Relaxed point defects in C3OF2 (P21/c)

Each is one defect in a periodic cell, named by the atoms that it adds and removes. Nearby atoms may have rearranged, and its site needn't be the most stable one. Unless it was free, the lattice is the bulk crystal's, which may come from another functional.

As in place of one C atom (AsC47F32O16, charge +1), loosely relaxed in r2SCAN+rVV10:
96
Lattice="0 10.3212 0 -3.8427 5.1606 -8.1006 -13.0823 0 0.1933" pbc="T T T"
C -4.933 11.28 -8.057
C -5.003 6.036 -7.976
C -9.262 14.559 -8.002
F -12.324 7.062 -7.912
C -11.486 11.189 -7.927
F -6.071 6.804 -7.837
F -12.483 12.053 -7.76
F -5.893 12.171 -7.832
C -3.661 11.528 -7.371
C -15.681 10.53 -7.305
C -9.148 10.522 -7.285
C -9.147 5.316 -7.213
C -10.214 6.327 -7.151
C -3.842 6.483 -7.218
C -10.273 11.459 -7.133
F -14.11 5.75 -6.787
O -3.712 7.58 -6.74
O -3.484 12.578 -6.74
F -14.565 10.765 -6.63
F -8.05 10.8 -6.592
F -8.063 5.56 -6.483
O -10.113 7.331 -6.456
As -15.636 5.016 -6.367
O -10.2 12.434 -6.395
O -11.801 4.639 -5.494
O -5.123 4.619 -5.528
O -12.005 9.931 -5.47
O -5.317 9.97 -5.544
F -7.349 13.409 -5.538
F -14.108 8.21 -5.448
F -7.468 8.309 -5.447
F -13.926 13.277 -5.409
C -11.736 3.657 -4.768
C -5.177 3.652 -4.762
C -13.012 7.919 -4.754
C -11.908 8.896 -4.825
C -5.27 8.977 -4.826
C -6.393 8.029 -4.723
C -6.347 13.089 -4.733
C -12.865 13.042 -4.632
F -9.52 4.199 -4.127
F -9.714 9.478 -4.144
F -3.065 9.544 -4.148
C -12.922 6.826 -3.986
C -10.698 8.593 -4.038
C -4.069 8.679 -4.021
C -4.065 3.329 -3.859
C -10.545 3.379 -3.945
F -3.015 4.154 -3.881
F -13.928 5.955 -3.861
C -6.322 6.946 -3.931
F -7.418 11.19 -3.875
C -6.379 12.008 -3.937
F -7.316 6.077 -3.808
C -12.848 12.043 -3.741
F -13.88 11.226 -3.556
C -10.61 7.502 -3.264
C -11.721 6.54 -3.181
C -3.995 7.599 -3.229
C -4.084 2.247 -3.074
C -10.51 2.358 -3.075
C -5.115 6.644 -3.14
C -5.234 11.651 -3.08
C -11.661 11.781 -2.902
O -11.657 5.544 -2.468
O -5.03 5.621 -2.473
F -9.535 7.229 -2.534
F -2.913 7.309 -2.516
O -5.214 10.611 -2.435
F -3.071 1.927 -2.285
F -9.442 2.096 -2.337
O -11.635 10.835 -2.119
O -6.673 3.056 -1.531
O -13.383 8.172 -1.492
O -13.432 3.036 -1.384
F -8.814 4.721 -1.373
F -2.399 4.786 -1.357
O -6.739 8.141 -1.39
F -8.762 9.93 -1.402
F -2.382 9.813 -1.25
C -6.607 4.033 -0.794
C -13.26 4.056 -0.729
C -7.727 4.977 -0.655
C -1.259 5.045 -0.743
C -13.264 9.094 -0.698
C -6.63 9.153 -0.707
C -7.692 10.172 -0.654
C -1.251 10.06 -0.624
F -10.965 8.729 -0.493
F -11.028 3.423 -0.222
F -4.402 3.433 -0.164
C -11.988 4.315 -0.022
C -5.397 4.3 0.004
F -4.451 8.495 -0.036
C -11.996 9.303 0.037
C -7.562 0.946 0.11

As in place of one C atom (AsC47F32O16, charge -1), loosely relaxed in r2SCAN+rVV10:
96
Lattice="0 10.3212 0 -3.8427 5.1606 -8.1006 -13.0823 0 0.1933" pbc="T T T"
C -9.214 9.454 -8.012
C -11.467 11.179 -7.954
F -6.114 11.957 -7.96
C -9.221 14.606 -7.994
C -11.399 6.1 -7.933
F -12.36 7.01 -7.792
F -12.472 12.036 -7.829
As -15.16 5.74 -7.616
C -3.901 6.476 -7.449
C -3.855 11.565 -7.352
C -15.796 10.672 -7.275
C -9.128 5.345 -7.178
C -9.163 10.521 -7.202
C -10.207 6.338 -7.102
C -10.283 11.47 -7.127
O -3.988 7.434 -6.686
O -3.821 12.598 -6.661
F -14.698 10.979 -6.579
F -8.067 5.575 -6.417
O -10.123 7.34 -6.402
F -8.109 10.796 -6.444
O -10.228 12.479 -6.433
F -14.797 5.643 -5.894
F -13.953 13.433 -5.577
O -5.319 4.713 -5.512
O -11.822 4.788 -5.523
O -11.953 9.914 -5.489
O -5.432 9.896 -5.495
F -7.541 8.198 -5.384
F -7.465 13.375 -5.425
F -14.053 8.226 -5.256
C -5.239 3.685 -4.855
C -11.803 3.787 -4.814
C -5.323 8.866 -4.844
C -12.935 13.174 -4.769
C -6.433 7.905 -4.714
C -11.856 8.946 -4.737
C -6.372 13.07 -4.734
C -12.941 7.98 -4.565
F -3.01 4.191 -4.218
F -3.102 9.432 -4.234
F -9.653 9.608 -4.152
C -4.026 3.354 -4.08
F -9.596 4.296 -4.103
C -4.093 8.558 -4.09
C -10.637 3.48 -3.967
C -10.629 8.72 -3.954
C -6.338 6.826 -3.927
F -13.937 11.267 -3.85
C -6.318 12.012 -3.915
C -12.925 12.121 -3.939
F -7.34 5.966 -3.751
C -12.817 6.938 -3.727
F -7.354 11.196 -3.723
F -13.775 6.048 -3.519
C -3.966 2.278 -3.283
C -3.99 7.472 -3.312
C -5.112 6.533 -3.171
C -10.633 2.428 -3.138
C -10.488 7.67 -3.135
C -5.106 11.688 -3.144
C -11.768 11.819 -3.084
C -11.562 6.677 -2.992
F -2.882 1.972 -2.58
F -2.893 7.176 -2.63
O -5.031 5.537 -2.46
F -9.356 7.422 -2.483
F -9.589 2.13 -2.37
O -11.395 5.635 -2.371
O -5.053 10.691 -2.432
O -11.736 10.794 -2.409
O -13.209 2.962 -1.359
O -6.611 2.991 -1.431
F -2.359 4.547 -1.423
F -8.738 4.669 -1.405
O -6.673 8.194 -1.406
F -8.741 9.94 -1.37
O -13.303 7.86 -1.323
F -2.253 9.521 -1.347
C -13.193 4.004 -0.677
C -6.556 4.002 -0.738
C -1.252 4.88 -0.743
C -7.676 4.95 -0.66
C -6.577 9.201 -0.714
C -1.132 9.895 -0.728
C -13.119 8.914 -0.649
C -7.662 10.193 -0.635
F -10.972 8.213 -0.172
C -1.161 0.767 -0.076
F -2.333 1.428 0.019
F -4.372 3.427 -0.027
F -10.951 3.574 -0.011
C -1.201 6.01 -0.003
F -4.411 8.544 -0.02
C -12.011 4.39 0.085
C -11.939 9.134 0.071

As in place of one C atom (AsC47F32O16, atomic moments summing to 0.6 μB), loosely relaxed in r2SCAN+rVV10:
96
Lattice="0 10.3212 0 -3.8427 5.1606 -8.1006 -13.0823 0 0.1933" pbc="T T T"
F -6.136 6.664 -8.052
C -5.088 11.163 -8.052
C -9.21 9.459 -8.02
C -9.21 14.601 -8.01
C -11.396 6.085 -7.922
C -11.478 11.173 -7.945
F -6.124 11.98 -7.906
F -12.362 6.989 -7.766
F -12.493 12.019 -7.809
As -15.104 5.82 -7.694
C -3.863 6.482 -7.43
C -3.892 11.512 -7.264
C -9.111 5.34 -7.195
C -9.166 10.522 -7.204
C -15.816 10.618 -7.189
C -10.196 6.327 -7.102
C -10.291 11.466 -7.123
O -3.947 7.418 -6.649
O -3.85 12.531 -6.583
F -14.745 10.92 -6.468
F -8.042 5.577 -6.448
O -10.114 7.323 -6.395
F -8.113 10.8 -6.445
O -10.237 12.471 -6.423
F -14.679 5.592 -6.011
O -5.324 4.723 -5.525
O -11.829 4.755 -5.508
O -11.965 9.88 -5.489
O -5.418 9.904 -5.504
F -13.957 13.391 -5.548
F -7.539 8.219 -5.375
F -7.478 13.39 -5.407
F -14.054 8.182 -5.294
C -11.793 3.745 -4.817
C -5.257 3.715 -4.835
C -11.854 8.897 -4.764
C -5.322 8.89 -4.823
C -12.924 13.122 -4.767
C -6.436 7.934 -4.694
C -6.388 13.099 -4.707
C -12.944 7.922 -4.61
F -3.021 4.229 -4.221
F -3.094 9.454 -4.234
F -9.663 9.567 -4.151
C -4.04 3.396 -4.059
F -9.597 4.28 -4.097
C -4.091 8.589 -4.07
C -10.619 3.443 -3.974
C -10.627 8.668 -3.978
C -6.335 6.853 -3.908
C -6.323 12.036 -3.894
C -12.899 12.065 -3.944
C -12.817 6.866 -3.791
F -13.912 11.214 -3.827
F -7.331 5.988 -3.741
F -7.346 11.206 -3.711
F -13.782 5.984 -3.574
C -3.97 2.32 -3.263
C -3.989 7.503 -3.292
C -10.599 2.384 -3.153
C -5.108 6.558 -3.15
C -10.489 7.607 -3.171
C -5.106 11.72 -3.126
C -11.734 11.775 -3.097
C -11.569 6.617 -3.038
F -2.876 2.012 -2.576
F -2.885 7.205 -2.621
F -9.378 7.369 -2.484
F -9.56 2.097 -2.376
O -11.438 5.608 -2.357
O -5.018 5.557 -2.449
O -5.038 10.716 -2.426
O -11.716 10.767 -2.391
F -2.345 4.617 -1.485
O -13.222 3.038 -1.395
O -6.618 2.99 -1.423
F -8.743 4.665 -1.403
O -13.357 7.943 -1.363
O -6.68 8.182 -1.403
F -2.275 9.637 -1.415
F -8.758 9.915 -1.335
C -1.275 4.936 -0.765
C -1.161 9.976 -0.78
C -6.557 4.005 -0.739
C -13.194 4.052 -0.7
C -7.682 4.95 -0.66
C -13.164 8.975 -0.701
C -6.576 9.189 -0.715
C -7.665 10.177 -0.621
C -1.163 0.799 -0.052
F -10.951 3.597 -0.058
F -11.029 8.221 -0.128
F -4.395 8.546 -0.051
F -4.361 3.441 -0.043
C -11.921 9.208 -0.013
C -12.003 4.401 0.09

As in place of one C atom (AsC47F32O16, charge +1), loosely relaxed in HSE06:
96
Lattice="0 10.3212 0 -3.8427 5.1606 -8.1006 -13.0823 0 0.1933" pbc="T T T"
C -5.009 6.016 -7.973
C -11.404 6.1 -7.983
C -4.944 11.273 -8.045
C -9.254 14.568 -8.006
F -12.312 7.051 -7.901
C -11.489 11.187 -7.928
F -6.058 6.788 -7.831
F -12.479 12.044 -7.758
F -5.894 12.16 -7.823
C -3.668 11.524 -7.374
C -15.684 10.534 -7.307
C -9.151 10.522 -7.286
C -9.142 5.313 -7.215
C -3.84 6.44 -7.202
C -10.215 6.312 -7.143
C -10.279 11.45 -7.133
F -14.151 5.772 -6.806
O -3.49 12.569 -6.754
O -3.713 7.536 -6.735
F -14.58 10.77 -6.632
F -8.066 10.802 -6.595
F -8.07 5.558 -6.488
As -15.638 5.012 -6.371
O -10.118 7.303 -6.446
O -10.209 12.413 -6.395
O -5.308 9.94 -5.55
O -11.802 4.608 -5.486
O -5.118 4.607 -5.514
O -11.995 9.912 -5.47
F -7.338 13.414 -5.531
F -14.092 8.215 -5.441
F -7.455 8.306 -5.442
F -13.912 13.268 -5.397
C -11.734 3.636 -4.762
C -5.174 3.645 -4.76
C -11.9 8.889 -4.824
C -5.262 8.958 -4.836
C -13.008 7.923 -4.749
C -6.39 8.022 -4.724
C -6.348 13.09 -4.731
C -12.863 13.028 -4.625
F -3.065 9.523 -4.165
F -9.528 4.18 -4.126
F -9.715 9.468 -4.147
C -12.923 6.838 -3.983
C -10.692 8.59 -4.038
C -4.06 8.663 -4.036
C -4.061 3.324 -3.86
C -10.543 3.364 -3.943
F -3.023 4.145 -3.887
F -13.921 5.974 -3.859
C -6.323 6.951 -3.932
F -7.414 11.206 -3.872
C -6.384 12.02 -3.937
F -7.311 6.091 -3.801
C -12.846 12.036 -3.741
F -13.868 11.223 -3.554
C -10.608 7.508 -3.265
C -11.724 6.556 -3.181
C -3.99 7.595 -3.243
C -4.081 2.248 -3.082
C -10.511 2.353 -3.074
C -5.116 6.652 -3.146
C -5.239 11.664 -3.084
C -11.664 11.786 -2.897
O -11.665 5.572 -2.47
O -5.035 5.643 -2.476
F -9.546 7.229 -2.538
F -2.922 7.306 -2.529
O -5.223 10.638 -2.437
F -3.081 1.925 -2.296
F -9.454 2.094 -2.336
O -11.647 10.857 -2.108
O -6.667 3.083 -1.53
O -13.374 8.201 -1.504
O -13.428 3.063 -1.378
F -8.803 4.725 -1.367
F -2.388 4.791 -1.351
O -6.73 8.167 -1.391
F -8.749 9.933 -1.391
F -2.372 9.808 -1.263
C -6.604 4.048 -0.794
C -13.262 4.069 -0.72
C -7.727 4.984 -0.652
C -1.264 5.049 -0.731
C -13.267 9.113 -0.716
C -6.622 9.167 -0.708
C -1.254 10.066 -0.638
C -7.689 10.176 -0.646
F -10.979 8.741 -0.499
F -11.04 3.44 -0.221
F -4.41 3.449 -0.164
C -11.99 4.325 -0.017
C -5.397 4.309 0.005
F -4.452 8.511 -0.045
C -11.988 9.311 0.025

As in place of one C atom (AsC47F32O16, atomic moments summing to 0.6 μB), loosely relaxed in HSE06:
96
Lattice="0 10.3212 0 -3.8427 5.1606 -8.1006 -13.0823 0 0.1933" pbc="T T T"
F -6.123 6.671 -8.048
C -5.096 11.15 -8.045
C -9.2 14.606 -8.014
C -11.39 6.078 -7.919
C -11.482 11.164 -7.944
F -6.125 11.958 -7.889
F -12.346 6.977 -7.765
F -12.489 12.003 -7.805
As -15.118 5.822 -7.671
C -3.865 6.478 -7.435
C -3.9 11.492 -7.261
C -9.103 5.335 -7.2
C -9.168 10.519 -7.206
C -15.822 10.602 -7.185
C -10.189 6.315 -7.104
C -10.296 11.455 -7.125
O -3.948 7.402 -6.654
O -3.862 12.491 -6.57
F -8.043 5.572 -6.459
F -14.764 10.908 -6.466
O -10.108 7.298 -6.394
F -8.128 10.796 -6.449
O -10.244 12.447 -6.425
F -14.718 5.556 -5.989
O -11.827 4.728 -5.506
O -5.32 4.701 -5.525
O -11.958 9.851 -5.491
O -5.408 9.879 -5.508
F -13.945 13.381 -5.542
F -7.521 8.219 -5.376
F -7.466 13.393 -5.397
F -14.04 8.174 -5.29
C -11.793 3.729 -4.817
C -5.253 3.706 -4.833
C -11.85 8.882 -4.764
C -5.315 8.877 -4.827
C -12.924 13.113 -4.762
C -6.431 7.931 -4.696
C -6.387 13.101 -4.7
C -12.942 7.914 -4.606
F -3.028 4.218 -4.226
F -3.095 9.439 -4.246
F -9.668 9.553 -4.157
C -4.037 3.39 -4.063
F -9.607 4.264 -4.1
C -4.084 8.581 -4.079
C -10.619 3.433 -3.977
C -10.622 8.659 -3.983
C -6.336 6.863 -3.908
C -6.325 12.048 -3.889
C -12.902 12.068 -3.939
C -12.819 6.874 -3.783
F -13.907 11.224 -3.823
F -7.323 6.004 -3.739
F -7.341 11.224 -3.708
F -13.774 5.997 -3.563
C -3.97 2.326 -3.267
C -3.987 7.507 -3.298
C -10.602 2.385 -3.156
C -5.109 6.572 -3.153
C -10.488 7.61 -3.175
C -5.107 11.734 -3.127
C -11.74 11.786 -3.092
C -11.572 6.628 -3.038
F -2.887 2.016 -2.584
F -2.895 7.207 -2.628
F -9.389 7.374 -2.487
F -9.572 2.097 -2.385
O -11.442 5.632 -2.355
O -5.024 5.584 -2.45
O -5.042 10.741 -2.428
O -11.717 10.792 -2.385
F -2.333 4.622 -1.482
O -6.609 3.016 -1.428
O -13.221 3.066 -1.401
F -8.728 4.667 -1.403
O -13.356 7.978 -1.368
O -6.669 8.206 -1.405
F -2.274 9.644 -1.409
F -8.738 9.924 -1.33
C -1.278 4.939 -0.762
C -1.171 9.988 -0.776
C -6.552 4.017 -0.742
C -13.197 4.059 -0.697
C -7.681 4.953 -0.66
C -13.167 8.998 -0.708
C -6.566 9.2 -0.716
C -7.657 10.181 -0.617
C -1.17 0.798 -0.054
F -10.96 3.606 -0.071
F -11.038 8.261 -0.137
F -4.396 8.556 -0.055
F -4.366 3.458 -0.049
C -11.935 9.226 -0.018
C -5.365 4.308 0.077
C -12.003 4.402 0.087

As in place of one C atom (AsC47F32O16, charge -1), relaxed in HSE06:
96
Lattice="0 10.3212 0 -3.8427 5.1606 -8.1006 -13.0823 0 0.1933" pbc="T T T"
C -9.208 9.459 -8.017
C -11.471 11.171 -7.952
C -9.212 14.61 -8.001
C -11.398 6.092 -7.932
F -6.122 11.943 -7.95
F -12.346 6.999 -7.793
F -12.467 12.021 -7.821
As -15.179 5.743 -7.578
C -3.912 6.478 -7.459
C -3.871 11.553 -7.351
C -15.806 10.664 -7.279
C -9.122 5.335 -7.183
C -9.163 10.511 -7.202
C -10.206 6.319 -7.101
C -10.287 11.451 -7.126
O -4.008 7.433 -6.704
F -14.727 10.965 -6.573
O -3.846 12.551 -6.637
F -8.074 5.564 -6.423
O -10.124 7.304 -6.395
F -8.125 10.783 -6.441
O -10.232 12.445 -6.429
F -14.855 5.631 -5.85
F -13.946 13.425 -5.559
O -5.319 4.695 -5.497
O -11.829 4.764 -5.515
O -11.942 9.876 -5.496
O -5.423 9.875 -5.5
F -7.52 8.195 -5.396
F -7.454 13.374 -5.417
F -14.036 8.218 -5.249
C -5.313 8.855 -4.852
C -5.239 3.677 -4.843
C -11.805 3.774 -4.811
C -12.937 13.162 -4.761
C -6.427 7.903 -4.722
C -11.847 8.926 -4.738
C -6.374 13.069 -4.727
C -12.939 7.973 -4.554
F -3.099 9.415 -4.257
F -3.019 4.176 -4.207
F -9.651 9.588 -4.168
C -4.026 3.347 -4.072
F -9.608 4.291 -4.109
C -4.082 8.551 -4.105
C -10.635 3.474 -3.971
C -10.618 8.71 -3.96
C -6.337 6.84 -3.929
C -6.324 12.02 -3.912
C -12.922 12.116 -3.937
F -13.923 11.266 -3.843
F -7.331 5.988 -3.748
C -12.821 6.949 -3.707
F -7.35 11.21 -3.722
F -13.766 6.064 -3.494
C -3.968 2.277 -3.282
C -3.986 7.478 -3.322
C -5.113 6.551 -3.173
C -10.623 2.431 -3.147
C -10.482 7.677 -3.133
C -5.112 11.697 -3.145
C -11.757 11.82 -3.093
C -11.561 6.692 -2.983
F -2.895 1.964 -2.587
F -2.903 7.181 -2.642
O -5.038 5.572 -2.454
F -9.365 7.433 -2.477
F -9.587 2.134 -2.387
O -11.391 5.661 -2.366
O -5.064 10.71 -2.435
O -11.711 10.802 -2.43
O -13.211 3.019 -1.402
O -6.601 3.024 -1.44
F -2.359 4.56 -1.431
F -8.715 4.683 -1.42
O -6.665 8.219 -1.411
F -8.715 9.957 -1.383
O -13.296 7.861 -1.289
F -2.234 9.51 -1.33
C -1.265 4.895 -0.753
C -13.199 4.03 -0.7
C -6.548 4.019 -0.745
C -7.672 4.96 -0.668
C -6.569 9.213 -0.72
C -1.128 9.894 -0.713
C -13.109 8.915 -0.619
C -7.655 10.2 -0.64
C -1.173 0.763 -0.076
F -10.965 8.245 -0.143
F -2.335 1.423 0.004
F -4.377 3.436 -0.033
F -10.967 3.595 -0.045
C -1.218 6.009 -0.009
F -4.414 8.552 -0.031
C -12.015 4.405 0.066
C -11.942 9.154 0.087
